Relaxed structures: GaAs/Al0.3125Ga0.6875As0.75P0.25 on GaAs(001)

Each layer is strained to the substrate's lattice, and an alloy is one quasirandom cell.

A superlattice of the two layers (Al9As42Ga39P6), relaxed in r2SCAN:
96
Lattice="7.9917 0 0 0 7.9917 0 0 0 33.6235" pbc="T T T"
Ga 3.998 4.001 0.738
Ga 7.99 4.041 0.7
Ga 7.979 7.95 0.691
Ga 4.009 7.988 0.722
As 1.989 4.008 2.127
As 6.003 4.006 2.132
As 1.99 7.981 2.109
As 6.002 7.983 2.132
Ga 1.988 1.995 3.521
Ga 6.004 1.999 3.531
Ga 1.997 5.998 3.543
Ga 5.994 5.994 3.551
As 3.994 1.998 4.932
As 0.003 1.997 4.951
As 0.002 5.996 4.957
As 3.994 5.996 4.955
Ga 0 0.002 6.365
Ga 3.995 0.005 6.359
Ga 0.001 3.995 6.363
Ga 3.995 3.992 6.357
As 1.999 0.003 7.773
As 5.992 0.003 7.774
As 1.999 3.995 7.773
As 5.992 3.995 7.774
Ga 1.998 1.999 9.186
Ga 5.993 1.998 9.188
Ga 1.998 5.995 9.184
Ga 5.993 5.995 9.186
As 0.002 1.997 10.6
As 3.994 1.997 10.6
As 0.002 5.995 10.601
As 3.994 5.996 10.6
Ga 0.004 0.001 12.018
Ga 3.991 0.001 12.016
Ga 0 3.995 12.013
Ga 3.995 3.996 12.01
As 2 0.002 13.443
As 5.992 0.002 13.42
As 2 3.993 13.425
As 5.99 3.994 13.42
Ga 5.989 1.998 14.834
Ga 1.998 5.982 14.845
Ga 5.993 5.994 14.827
Ga 2.002 2.009 14.856
As 4.005 5.987 16.25
As 7.982 5.988 16.246
As 4.007 2.004 16.271
As 7.98 2.002 16.252
Al 7.989 7.988 17.648
Ga 4.043 4.008 17.689
Ga 7.945 3.997 17.669
Ga 4 7.979 17.666
As 1.989 4.004 19.047
P 6.004 4.003 19.052
As 1.987 7.981 19.07
As 6.004 7.983 19.073
Al 1.994 2.008 20.447
Al 5.998 2.05 20.416
Ga 6.038 5.939 20.451
Al 1.95 5.98 20.482
As 4.004 2.025 21.832
As 7.985 2.023 21.841
As 4 5.967 21.831
P 7.985 5.964 21.841
Ga 7.985 7.944 23.169
Ga 4.005 7.989 23.202
Ga 3.997 3.999 23.285
Al 7.991 4.036 23.254
P 1.993 4.003 24.588
P 5.999 4.003 24.587
As 1.993 7.984 24.596
As 6.001 7.983 24.595
Ga 5.999 2.049 25.944
Ga 1.994 2.056 25.958
Ga 2 5.935 25.966
Ga 5.992 5.941 25.957
As 4.005 2.022 27.372
As 7.983 2.021 27.367
As 4.003 5.969 27.371
As 7.985 5.97 27.368
Al 7.989 7.99 28.741
Ga 4.042 4.004 28.823
Ga 7.948 3.997 28.806
Ga 4 7.984 28.755
As 1.991 4.003 30.185
P 6.004 4.003 30.182
As 1.988 7.984 30.161
As 6.004 7.985 30.164
Al 5.995 2.039 31.524
Al 1.998 1.995 31.56
Al 1.95 5.996 31.594
Ga 6.039 5.952 31.562
As 4.006 2.005 32.945
As 7.982 2.003 32.945
As 4.002 5.988 32.94
P 7.983 5.99 32.946
